Relaxed surfaces of Mn2B (Fddd)

Miller indices refer to the conventional cell with roughly a = 4.1 Å, b = 7.1 Å, c = 14.3 Å. A slab's termination, or an adsorbate's site, needn't be the most stable one. Unless it was free, the lattice is the bulk crystal's, which may come from another functional.

A (010) slab (12 B and 24 Mn atoms), relaxed in r2SCAN:
36
Lattice="4.1515 0 0 -2.0758 7.2818 0 0 0 24.5565" pbc="T T F"
Mn -0.519 1.82 7.089
Mn 2.55 4.173 7.609
Mn -1.513 6.75 7.609
B 2.623 0.039 7.894
B 0.491 3.602 7.894
Mn 1.557 1.82 8.369
Mn 0.519 5.461 8.808
B 1.635 0.014 9.527
B 1.479 3.627 9.527
Mn 3.69 0.661 9.58
Mn -0.576 2.98 9.58
Mn -1.557 5.461 10.095
Mn 1.557 1.82 10.813
B 2.591 3.655 11.386
Mn 0.51 4.277 11.356
Mn 0.527 6.646 11.356
B -1.553 7.268 11.386
Mn -0.519 1.82 11.991
Mn -1.557 5.461 12.566
B 3.629 0.014 13.171
Mn 1.548 0.636 13.201
Mn 1.565 3.005 13.201
B -0.515 3.627 13.171
Mn 0.519 5.461 13.743
Mn -0.519 1.82 14.462
B 0.597 3.655 15.029
Mn 2.652 4.302 14.976
Mn -1.614 6.621 14.976
B 0.441 7.268 15.029
Mn 1.557 1.82 15.749
Mn 0.519 5.461 16.187
B 1.585 3.68 16.662
B -0.547 7.243 16.662
Mn 3.588 0.532 16.948
Mn -0.475 3.109 16.948
Mn -1.557 5.461 17.467

A (010) slab with H added as an adsorbate (24 B, 1 H and 48 Mn atoms, net moment 0.6 μB), relaxed in r2SCAN with the first 36 atoms held:
73
Lattice="2.0758 7.2818 0 -8.303 0 0 0 0 24.5565" pbc="T T F"
Mn -4.67 1.82 5.839
Mn -0.519 1.82 5.839
Mn -5.753 4.173 6.359
Mn -1.601 4.173 6.359
Mn -5.664 6.75 6.359
Mn -1.513 6.75 6.359
B -5.68 0.039 6.644
B -1.529 0.039 6.644
B -3.66 3.602 6.644
B 0.491 3.602 6.644
Mn -6.746 1.82 7.119
Mn -2.595 1.82 7.119
Mn -3.633 5.461 7.558
Mn 0.519 5.461 7.558
B -6.668 0.014 8.277
B -2.517 0.014 8.277
Mn -4.613 0.661 8.33
Mn -0.462 0.661 8.33
Mn -4.728 2.98 8.33
Mn -0.576 2.98 8.33
B -6.824 3.627 8.277
B -2.673 3.627 8.277
Mn -5.708 5.461 8.845
Mn -1.557 5.461 8.845
Mn -6.746 1.82 9.563
Mn -2.595 1.82 9.563
B -5.712 3.655 10.136
B -1.56 3.655 10.136
Mn -3.641 4.277 10.106
Mn 0.51 4.277 10.106
Mn -3.624 6.646 10.106
Mn 0.527 6.646 10.106
B -5.705 7.268 10.136
B -1.553 7.268 10.136
Mn -4.67 1.82 10.741
Mn -0.519 1.82 10.741
Mn -5.707 5.462 11.316
Mn -1.558 5.461 11.316
B -4.674 0.013 11.921
B -0.52 0.014 11.92
B -4.666 3.628 11.921
B -0.518 3.627 11.92
Mn -6.753 0.636 11.953
Mn -2.602 0.635 11.95
Mn -6.739 3.006 11.95
Mn -2.588 3.005 11.953
Mn -3.633 5.461 12.501
Mn 0.519 5.461 12.491
Mn -4.67 1.82 13.213
Mn -0.519 1.82 13.208
Mn -5.648 4.297 13.728
Mn -1.5 4.303 13.73
Mn -5.765 6.62 13.73
Mn -1.617 6.626 13.728
B -3.562 3.65 13.787
B 0.597 3.657 13.778
B -3.703 7.272 13.787
B 0.441 7.265 13.778
Mn -6.757 1.822 14.48
Mn -2.584 1.819 14.48
Mn -3.633 5.461 14.947
Mn 0.519 5.461 14.936
B -6.711 3.678 15.404
B -2.57 3.68 15.412
B -4.695 7.243 15.412
B -0.554 7.245 15.404
Mn -0.564 0.53 15.7
Mn -4.713 0.56 15.709
Mn -4.628 3.081 15.708
Mn -0.474 3.111 15.7
Mn -5.71 5.456 16.223
Mn -1.555 5.466 16.223
H -4.67 1.821 16.886

A (010) slab with N added as an adsorbate (24 B, 48 Mn and 1 N atoms, net moment 0.3 μB), relaxed in r2SCAN with the first 36 atoms held:
73
Lattice="2.0758 7.2818 0 -8.303 0 0 0 0 24.5565" pbc="T T F"
Mn -4.67 1.82 5.839
Mn -0.519 1.82 5.839
Mn -5.753 4.173 6.359
Mn -1.601 4.173 6.359
Mn -5.664 6.75 6.359
Mn -1.513 6.75 6.359
B -5.68 0.039 6.644
B -1.529 0.039 6.644
B -3.66 3.602 6.644
B 0.491 3.602 6.644
Mn -6.746 1.82 7.119
Mn -2.595 1.82 7.119
Mn -3.633 5.461 7.558
Mn 0.519 5.461 7.558
B -6.668 0.014 8.277
B -2.517 0.014 8.277
Mn -4.613 0.661 8.33
Mn -0.462 0.661 8.33
Mn -4.728 2.98 8.33
Mn -0.576 2.98 8.33
B -6.824 3.627 8.277
B -2.673 3.627 8.277
Mn -5.708 5.461 8.845
Mn -1.557 5.461 8.845
Mn -6.746 1.82 9.563
Mn -2.595 1.82 9.563
B -5.712 3.655 10.136
B -1.56 3.655 10.136
Mn -3.641 4.277 10.106
Mn 0.51 4.277 10.106
Mn -3.624 6.646 10.106
Mn 0.527 6.646 10.106
B -5.705 7.268 10.136
B -1.553 7.268 10.136
Mn -4.67 1.82 10.741
Mn -0.519 1.82 10.741
Mn -5.709 5.46 11.321
Mn -1.558 5.458 11.316
B -4.671 0.013 11.92
B -0.517 0.016 11.918
Mn -2.601 0.637 11.943
Mn -6.734 2.999 11.948
Mn -2.588 3.003 11.944
B -4.663 3.628 11.946
B -0.503 3.623 11.938
Mn -6.751 0.635 11.953
Mn -3.638 5.465 12.503
Mn 0.521 5.465 12.476
Mn -4.673 1.82 13.218
Mn -0.513 1.814 13.209
B 0.569 3.655 13.721
Mn -1.516 4.312 13.714
Mn -5.762 6.622 13.746
Mn -1.609 6.619 13.725
B -3.564 3.664 13.769
Mn -5.662 4.285 13.761
B -3.709 7.271 13.794
B 0.444 7.278 13.753
Mn -6.738 1.833 14.505
Mn -2.594 1.825 14.466
Mn 0.517 5.483 14.895
Mn -3.615 5.469 14.962
B -2.557 3.685 15.406
B -4.701 7.24 15.441
B -0.542 7.255 15.386
B -6.716 3.589 15.597
Mn -4.704 0.519 15.705
Mn -0.552 0.536 15.7
Mn -4.571 3.095 15.703
Mn -0.509 3.111 15.691
Mn -1.474 5.437 16.248
Mn -5.73 5.466 16.262
N 0.802 4.417 16.502

A (010) slab (24 B and 48 Mn atoms), relaxed in r2SCAN with the first 36 atoms held:
72
Lattice="2.0758 7.2818 0 -8.303 0 0 0 0 24.5565" pbc="T T F"
Mn -4.67 1.82 5.839
Mn -0.519 1.82 5.839
Mn -5.753 4.173 6.359
Mn -1.601 4.173 6.359
Mn -5.664 6.75 6.359
Mn -1.513 6.75 6.359
B -5.68 0.039 6.644
B -1.529 0.039 6.644
B -3.66 3.602 6.644
B 0.491 3.602 6.644
Mn -6.746 1.82 7.119
Mn -2.595 1.82 7.119
Mn -3.633 5.461 7.558
Mn 0.519 5.461 7.558
B -6.668 0.014 8.277
B -2.517 0.014 8.277
Mn -4.613 0.661 8.33
Mn -0.462 0.661 8.33
Mn -4.728 2.98 8.33
Mn -0.576 2.98 8.33
B -6.824 3.627 8.277
B -2.673 3.627 8.277
Mn -5.708 5.461 8.845
Mn -1.557 5.461 8.845
Mn -6.746 1.82 9.563
Mn -2.595 1.82 9.563
B -5.712 3.655 10.136
B -1.56 3.655 10.136
Mn -3.641 4.277 10.106
Mn 0.51 4.277 10.106
Mn -3.624 6.646 10.106
Mn 0.527 6.646 10.106
B -5.705 7.268 10.136
B -1.553 7.268 10.136
Mn -4.67 1.82 10.741
Mn -0.519 1.82 10.741
Mn -5.708 5.461 11.316
Mn -1.557 5.461 11.316
B -4.674 0.014 11.92
B -0.523 0.014 11.92
B -4.666 3.627 11.921
B -0.515 3.627 11.922
Mn -6.755 0.637 11.951
Mn -2.603 0.636 11.951
Mn -6.738 3.005 11.951
Mn -2.586 3.004 11.951
Mn -3.633 5.462 12.494
Mn 0.519 5.462 12.493
Mn -4.67 1.82 13.213
Mn -0.519 1.82 13.213
Mn -5.651 4.301 13.727
Mn -1.5 4.301 13.727
Mn -5.766 6.622 13.726
Mn -1.615 6.622 13.726
B -3.554 3.655 13.78
B 0.597 3.655 13.779
B -3.711 7.268 13.781
B 0.441 7.268 13.78
Mn -6.746 1.821 14.498
Mn -2.594 1.821 14.498
Mn -3.632 5.462 14.939
Mn 0.519 5.461 14.939
B -6.718 3.68 15.413
B -2.566 3.68 15.412
B -4.698 7.243 15.412
B -0.547 7.243 15.412
Mn -4.715 0.532 15.698
Mn -0.563 0.533 15.697
Mn -4.626 3.11 15.698
Mn -0.474 3.109 15.698
Mn -5.708 5.461 16.218
Mn -1.557 5.462 16.218
